Relaxed surfaces of Rb2Cs2Te3S3 (P1)

Miller indices refer to the conventional cell with roughly a = 6.8 Å, b = 6.9 Å, c = 8.1 Å, alpha = 89.6°, beta = 89.9°, gamma = 108.8°. A slab's termination, or an adsorbate's site, needn't be the most stable one. Unless it was free, the lattice is the bulk crystal's, which may come from another functional.

A (001) slab (4 Cs, 4 Rb, 6 S and 6 Te atoms), relaxed in r2SCAN+rVV10 with the first 8 atoms held:
20
Lattice="6.8335 0 0 2.2722 6.4875 0 0 0 31.2658" pbc="T T F"
Te 4.534 0.624 13.334
S 2.252 3.83 13.452
Cs 5.836 3.863 14.765
Te 2.704 1.977 14.93
Cs 8.886 5.977 16.335
S 7.433 2.737 17.7
S 5.368 5.84 17.673
Rb 3.897 2.674 18.534
Cs 8.658 6.035 8.293
S 7.34 2.724 9.513
S 5.252 5.811 9.501
Rb 3.784 2.66 10.382
Te 6.726 4.569 10.985
Rb 1.07 0.452 12.06
Te 6.874 4.618 19.146
Rb 1.159 0.49 20.212
S 2.358 3.94 21.305
Te 4.635 0.652 21.66
Te 2.806 2.243 22.943
Cs 6.109 3.84 22.959

A (001) slab (4 Cs, 4 Rb, 6 S and 6 Te atoms), relaxed in r2SCAN+rVV10 with the first 9 atoms held:
20
Lattice="6.8335 0 0 2.2722 6.4875 0 0 0 31.6404" pbc="T T F"
Cs 8.798 5.965 12.488
S 5.279 5.829 13.825
S 7.344 2.725 13.852
Rb 3.809 2.662 14.687
Te 6.774 4.608 15.305
Rb 1.061 0.439 16.335
Te 4.534 0.624 17.632
S 2.252 3.83 17.75
Cs 5.836 3.863 19.063
Rb 1.022 0.217 8.357
Te 4.44 0.563 9.299
S 2.225 3.814 9.748
Cs 5.808 3.816 10.888
Te 2.738 1.875 11.062
Te 2.692 1.967 19.211
Cs 8.859 5.961 20.757
S 7.379 2.713 22.001
S 5.297 5.814 21.957
Rb 3.811 2.458 22.786
Te 6.678 4.513 23.416

A (100) slab (4 Cs, 4 Rb, 6 S and 6 Te atoms), relaxed in r2SCAN+rVV10 with the first 6 atoms held:
20
Lattice="6.8335 0 0 0.0884 8.1454 0 0 0 28.399" pbc="T T F"
Te 0.343 5.248 12.188
Te 2.174 3.65 13.539
Rb 5.533 2.352 13.722
Cs 4.253 6.649 14.677
S 0.735 7.986 14.816
Te 2.141 1.319 16.039
Cs 6.61 6.613 8.273
S 3.065 7.745 8.341
Te 4.4 1.105 9.541
Cs 3.41 4.822 10.179
S 6.695 3.749 10.36
Rb 1.412 0.7 11.462
S 5.027 7.919 11.474
S 4.522 3.711 16.784
Cs 1.198 5.026 16.963
Rb 5.982 0.712 17.863
S 2.835 7.973 17.866
Te 4.812 5.076 18.752
Rb 2.852 2.321 20.013
Te 6.275 3.434 20.409

A (010) slab (4 Cs, 4 Rb, 6 S and 6 Te atoms), relaxed in r2SCAN+rVV10 with the first 7 atoms held:
20
Lattice="6.8739 0 0 0.0402 8.1458 0 0 0 28.3518" pbc="T T F"
Te 0.367 6.768 12.224
S 1.914 0.064 13.399
Cs 5.25 1.425 13.713
S 0.336 4.3 14.639
Rb 3.93 5.714 14.649
Te 1.936 2.811 15.663
Rb 0.924 7.345 16.524
S 3.102 5.349 7.848
Rb 6.616 5.847 8.196
Te 4.077 3.444 8.892
Rb 3.27 7.651 10.241
S 6.543 0.144 10.46
Te 4.804 4.463 11.358
Cs 1.345 3.008 11.498
S 4.186 0.091 16.785
Cs 5.911 3.019 17.864
Te 2.517 4.375 17.92
Te 4.975 6.805 18.583
S 6.394 0.173 19.749
Cs 2.783 1.129 20.05

A (10-1) slab (6 Cs, 6 Rb, 9 S and 9 Te atoms), relaxed in r2SCAN+rVV10 with the first 12 atoms held:
30
Lattice="6.8335 0 0 -2.1838 10.4059 0 0 0 30.9137" pbc="T T F"
Rb 5.533 5.619 12.567
Cs 1.203 9.661 13.268
S 4.453 8.654 14.112
Te 0.255 0.558 14.642
S 0.647 4.338 14.989
Te 2.141 6.256 15.024
Cs 4.165 3.206 15.714
Te 2.085 0.151 16.694
Rb -0.824 6.983 16.932
S 2.711 6.29 17.402
Rb 3.261 9.657 17.646
Cs 1.115 3.292 18.346
Cs 3.052 5.034 8.111
S -0.407 4.771 9.167
Te 0.331 7.026 9.565
S 2.898 0.271 9.997
Te 4.381 2.148 10.075
Cs 4.271 9.62 10.663
Te 2.203 6.511 11.527
Rb 1.34 2.926 11.808
S 4.886 2.315 12.421
S 4.47 2.359 19.21
Te 4.894 4.641 19.892
S -1.62 8.341 19.992
Te -0.038 10.182 20.027
Cs 1.687 7.057 20.834
Rb 6.095 0.357 21.915
Te -0.465 4.174 22.198
Rb 2.947 2.86 22.312
S 0.668 10.059 22.349

A (1-11) slab (6 Cs, 6 Rb, 9 S and 9 Te atoms), relaxed in r2SCAN+rVV10 with the first 10 atoms held:
30
Lattice="7.9305 0 0 -3.9589 9.924 0 0 0 29.3929" pbc="T T F"
Rb 4.013 6.732 12.778
Cs 0.225 1.741 13.35
S -1.662 4.559 14.392
S 2.065 4.526 14.486
Te 0.197 6.07 14.81
Te -1.832 8.819 14.936
S 2.163 8.902 15.022
Cs 4.25 1.957 15.789
Te 3.938 9.718 16.438
Rb 4.251 6.07 16.615
Rb -0.192 9.792 8.582
Cs 4.038 5.118 8.673
S 2.196 7.718 9.875
Te 6.173 2.175 10.028
S -1.957 7.564 10.15
Te 4.121 9.181 10.165
S 2.243 2.238 10.445
Cs 0.271 5.119 11.249
Te 4.129 3.021 11.725
Rb 0.368 9.297 12.173
Rb 0.216 3.581 17.316
Cs 0.297 8.422 18.002
S 6.069 1.317 18.838
S 2.268 1.354 18.892
Te 4.181 2.755 19.437
S -1.78 5.538 19.443
Te 2.226 5.658 19.94
Cs -3.428 8.617 20.222
Rb 0.043 2.894 20.941
Te -0.2 6.376 21.053

A (011) slab (6 Cs, 6 Rb, 9 S and 9 Te atoms), relaxed in r2SCAN+rVV10 with the first 12 atoms held:
30
Lattice="6.8739 0 0 -2.2186 10.3403 0 0 0 30.8798" pbc="T T F"
Cs -0.88 8.889 12.529
Rb 3.89 2.591 13.27
S 4.283 5.924 13.457
Rb 0.884 5.035 13.719
S 0.296 1.48 14.145
Cs 2.991 8.995 15.214
Te 4.941 5.876 15.798
S -0.344 7.735 15.817
Te 1.896 0.955 15.874
Te 2.568 3.552 16.604
Cs 5.954 2.522 17.609
Rb 1.631 6.564 18.351
S -0.404 2.016 8.449
Rb 4.168 9.106 8.375
Rb 3.102 1.343 8.77
S 0.45 8.013 8.769
Cs 5.463 5.111 9.939
Te 1.887 7.354 10.584
Te 0.279 1.947 10.779
S 1.907 3.764 10.762
Te 2.561 9.879 11.53
S 2.05 9.863 18.473
Rb -1.277 9.019 18.851
S 4.881 5.494 19.317
Cs 2.957 2.552 20.332
S 6.517 1.408 20.785
Te 2.761 9.898 20.78
Te -0.385 4.915 21.011
Te 0.42 7.478 21.78
Cs 3.865 6.749 22.748

A (101) slab (6 Cs, 6 Rb, 9 S and 9 Te atoms), relaxed in r2SCAN+rVV10 with the first 10 atoms held:
30
Lattice="6.8335 0 0 2.3606 10.4205 0 0 0 30.5957" pbc="T T F"
S 6.814 7.66 13.261
Cs 4.253 0.833 13.381
Cs 3.564 8.708 14.054
S 0.735 1.793 14.322
Rb 5.622 4.44 15.029
Te 7.265 7.661 15.632
Te 2.262 5.569 15.694
Te 2.23 2.188 16.199
S 5.16 10.299 16.765
Rb 6.098 0.492 17.335
S 6.61 1.369 8.397
Cs 6.466 4.785 8.507
Cs 3.321 2.274 8.723
S 2.886 5.747 9.303
Rb 8.061 8.583 9.976
Te 4.598 9.63 10.568
Te 0.413 1.318 10.715
Te 4.432 6.213 11.126
S 5.01 3.897 11.659
Rb 1.512 4.533 12.324
S 4.639 3.6 18.213
Cs 4.309 7.225 18.424
Cs 1.349 4.539 19.173
S 7.592 8.155 19.376
Rb 3.234 0.461 20.03
Te 4.902 3.593 20.609
Te 6.66 1.491 20.973
Te 2.236 8.599 21.243
S 3.075 6.358 21.676
Rb 6.426 6.523 22.282

A (01-1) slab (6 Cs, 6 Rb, 9 S and 9 Te atoms), relaxed in r2SCAN+rVV10 with the first 10 atoms held:
30
Lattice="6.8739 0 0 2.2991 10.439 0 0 0 30.6945" pbc="T T F"
Rb 3.183 4.201 13.222
S 6.582 4.66 14.027
Te 7.24 2.371 14.517
Te 4.235 7.574 14.777
S 2.636 9.377 14.891
Rb 3.93 0.044 15.773
S 1.955 2.779 16.331
Cs 1.419 6.244 16.701
Cs 5.29 3.655 17.419
Te 4.907 7.459 17.472
Rb 5.346 8.415 8.508
S 8.677 8.564 9.091
Te 2.629 6.333 9.536
Te 4.178 1.366 9.787
S 2.615 3.16 9.997
Rb 6.277 4.092 10.694
S 4.237 6.814 11.291
Cs 3.596 10.363 11.576
Cs 7.583 7.658 12.444
Te 4.81 1.018 12.451
Rb 0.885 0.191 18.192
S 4.289 0.666 19.047
Te 7.271 8.841 19.587
S 7.307 5.204 19.841
Te 2.046 3.414 19.932
Rb 3.457 6.538 20.785
S 8.796 9.393 21.411
Cs 5.941 2.459 21.725
Cs 5.199 10.202 22.245
Te 2.543 3.502 22.677

A (1-10) slab (6 Cs, 6 Rb, 9 S and 9 Te atoms), relaxed in r2SCAN+rVV10 with the first 10 atoms held:
30
Lattice="7.9305 0 0 0.0413 8.1458 0 0 0 31.5145" pbc="T T F"
Cs 0.25 6.653 13.78
Rb 3.972 0.703 14.192
Te 6.057 3.642 14.8
S 2.121 3.759 14.824
Te 3.897 5.231 15.534
Te 0.156 1.301 16.244
S 6.269 7.962 16.75
S 2.065 7.988 16.846
Cs 0.225 5.047 17.475
Rb 4.209 2.317 17.735
Cs 4.571 6.498 8.422
Te 2.234 3.649 8.791
Rb 7.852 0.903 8.871
S 6.258 3.75 9.592
Te 0.206 5.245 9.814
Te 4.135 1.325 10.624
S 2.288 7.998 11.04
S 5.986 8.005 11.406
Cs 3.968 4.995 11.907
Rb 0.283 2.437 12.182
Cs 4.236 6.592 19.356
Rb 0.082 0.613 19.692
Te 2.135 3.604 20.478
S 6.101 3.717 20.517
Te 7.89 5.218 21.164
Te 4.077 1.217 21.851
S 2.264 7.844 22.198
S 6.005 7.844 22.19
Rb 0.059 2.037 23.036
Cs 4.224 5.172 23.174

A (-111) slab (6 Cs, 6 Rb, 9 S and 9 Te atoms), relaxed in r2SCAN+rVV10 with the first 10 atoms held:
30
Lattice="7.9305 0 0 -3.889 9.8346 0 0 0 29.5934" pbc="T T F"
Cs 0.25 5.825 12.82
Te 0.197 9.523 13.259
Rb 0.209 1.372 13.909
S -1.662 8.589 14.52
S 2.065 8.665 14.584
Te 3.897 5.652 15.072
S 2.121 4.037 15.324
Te 6.057 3.927 15.37
Rb 3.972 1.163 16.541
Cs 0.225 6.603 16.774
Cs 4.487 2.867 8.397
Te 4.129 6.453 8.744
Rb 0.464 8.044 9.463
S 2.298 5.398 9.873
S -1.94 5.724 10.06
Te -0.071 2.398 10.295
Te 2.116 0.744 10.519
S 6.061 0.882 10.865
Rb 4.076 7.938 11.961
Cs 4.079 3.434 12.208
Cs 4.098 8.928 17.441
Te 0.158 2.782 17.834
Rb 4.095 4.447 18.525
S 2.018 1.93 19.154
S 6.269 1.908 19.185
S -1.86 7.154 19.725
Te -0.003 8.705 19.787
Te 2.186 7.084 20.309
Rb -0.197 4.525 20.811
Cs -3.447 9.775 21.387

A (11-2) slab (8 Cs, 8 Rb, 12 S and 12 Te atoms), relaxed in r2SCAN+rVV10 with the first 12 atoms held:
40
Lattice="11.1804 0 0 0.0292 11.3974 0 0 0 28.2602" pbc="T T F"
Cs 10.577 10.478 13.339
Rb 6.605 4.612 13.489
S 7.484 1.312 13.668
S 1.988 1.46 13.858
Te 9.542 6.844 13.915
S 3.928 6.948 13.854
Te 3.221 9.244 14.086
Te 2.497 3.82 14.153
Cs 6.867 9.322 14.403
Rb 10.134 3.283 14.488
Cs 4.933 1.854 16.172
Rb 0.99 7.385 16.323
S 2.084 7.704 8.291
Te 2.556 9.988 8.671
Rb 10.307 9.156 9.076
Cs 4.954 7.676 10.435
Rb 0.765 2.076 10.744
S 7.707 10.052 11.042
S 1.811 10.241 10.959
S 9.365 4.069 11.163
Te 8.052 1.045 11.336
Te 8.783 6.381 11.3
Cs 1.266 6.669 11.541
Te 3.685 3.989 11.577
Rb 4.59 0.49 11.811
S 7.541 4.177 16.701
S 9.478 9.857 16.654
Te 3.827 9.609 16.796
Te 8.704 0.733 17.014
Te 8.122 6.521 17.021
Rb 4.665 6.025 17.119
S 1.827 4.287 17.335
Cs 1.125 0.707 17.548
Rb 6.849 9.798 18.968
Cs 10.19 4.517 19.281
S 7.456 6.695 19.337
S 3.77 1.708 19.466
Te 2.73 3.838 19.547
Te 9.169 0.949 19.745
Cs 6.468 3.543 20.218

A (1-21) slab (8 Cs, 8 Rb, 12 S and 12 Te atoms), relaxed in r2SCAN+rVV10 with the first 12 atoms held:
40
Lattice="10.6845 0 0 -3.2978 10.9099 0 0 0 29.6076" pbc="T T F"
Te -0.664 10.356 12.549
S 9.298 0.963 12.653
S 4.169 2.698 14.151
S 0.141 4.477 14.386
Cs -1.764 7.441 14.507
Te 4.269 0.332 14.616
Rb 4.406 9.494 14.829
Cs 7.629 2.951 15.115
Rb 0.765 1.22 15.222
Te 2.268 5.395 15.169
Te 5.572 6.129 15.647
S 1.552 7.646 15.751
Cs 0.024 5.406 8.263
S 1.424 2.363 8.376
Te 3.61 3.238 8.811
Rb 5.879 6.928 8.936
Te 7.291 3.635 9.03
Cs 9.513 0.596 9.118
S 3.106 5.383 9.823
S 8.565 6.765 11.04
Cs 5.923 0.942 11.349
Te 8.747 4.371 11.295
S 4.563 8.749 11.305
Rb 1.57 2.847 11.768
Cs 1.369 7.244 12.108
Te 6.7 9.608 12.139
Rb 5.339 5.395 12.208
S 7.181 9.502 17.168
S 6.399 0.17 17.446
Rb -0.34 5.092 17.537
Cs 4.49 3.084 17.666
Te 7.089 7.172 17.721
Te 8.431 1.21 18.282
Cs -0.132 9.597 18.332
Rb 3.532 7.765 18.44
S 7.695 3.496 18.639
Te 1.21 2.287 19.253
S 0.856 6.428 20.196
Te 2.288 4.523 20.538
Rb 9.451 3.966 21.28

A (-211) slab (8 Cs, 8 Rb, 12 S and 12 Te atoms), relaxed in r2SCAN+rVV10 with the first 15 atoms held:
40
Lattice="10.5756 0 0 -3.301 10.909 0 0 0 30.0748" pbc="T T F"
S 5.297 8.78 12.536
Te 1.04 10.872 12.495
S -0.327 7.452 14.047
S 3.998 5.644 14.077
Cs 9.683 0.692 14.45
Rb 5.557 2.671 14.725
Te 0.522 5.312 14.771
Cs 2.757 8.809 15.012
Rb 6.895 7.367 15.431
Te -0.735 10.601 15.404
Te 8.699 4.194 15.625
S 2.381 2.102 15.666
S 7.332 0.774 17.177
S -2.219 9.876 17.207
Cs 3.466 4.923 17.58
Cs 8.036 2.731 8.456
S -0.019 5.178 9.051
Te 1.024 3.037 9.198
S -0.16 1.846 10.957
S 5.913 3.308 11.137
Cs 2.014 7.297 11.25
Te 6.706 1.08 11.619
Rb -2.241 9.659 11.551
Cs 8.862 4.81 11.942
Te 5.427 6.375 12.291
Rb 2.671 3.122 12.367
Rb -0.663 7.001 17.82
Te 4.884 9.542 17.933
Cs -0.14 2.053 18.276
Rb 3.902 0.7 18.488
Te 6.905 3.918 18.483
S 6.738 6.304 18.87
Te 2.564 8.484 19.045
S 1.063 4.973 20.07
S 5.325 3.18 20.202
Rb 7.282 0.645 20.696
Te 1.81 2.992 21.247
Rb 8.65 4.986 21.394
Cs 4.108 6.094 21.444
Te -0.422 1.93 22.44

A (2-10) slab (8 Cs, 8 Rb, 12 S and 12 Te atoms), relaxed in r2SCAN+rVV10 with the first 20 atoms held:
40
Lattice="8.1459 0 0 -0.1143 13.1116 0 0 0 28.3185" pbc="T T F"
S 3.696 4.744 11.571
S 7.879 9.007 11.691
Rb 2.224 11.263 11.717
Rb 0.649 2.787 11.795
Te 1.227 7.117 12.023
Te 5.177 3.448 12.968
Te 3.599 1.174 13.227
Cs 4.974 7.596 13.158
Cs 6.506 11.943 13.204
S 7.924 5.677 13.367
S 3.622 10.682 14.952
S 7.919 1.833 15.072
Rb 2.264 4.09 15.097
Rb 0.574 8.725 15.176
Te 1.153 13.055 15.404
Te 5.103 9.386 16.348
Cs 5.014 0.422 16.539
Cs 6.546 4.77 16.585
Te 3.525 7.112 16.608
S 7.85 11.615 16.748
S 3.318 11.95 8.32
S 7.796 3.302 8.543
Rb 0.453 10.363 8.503
Te 0.949 1.255 8.578
Rb 2.431 4.883 8.609
Te 4.882 10.497 9.379
Cs 4.987 1.544 9.624
Te 3.335 8.204 9.635
Cs 6.52 6.1 9.977
S 7.906 13.07 10.293
S 3.77 3.283 18.149
Rb 2.152 10.066 18.214
S 7.624 7.911 18.414
Rb 0.843 1.743 18.56
Te 0.977 6.035 18.824
Te 4.915 2.024 19.849
Cs 6.581 10.974 19.813
S 7.708 4.425 19.894
Cs 4.778 6.025 20.116
Te 3.291 12.836 20.252
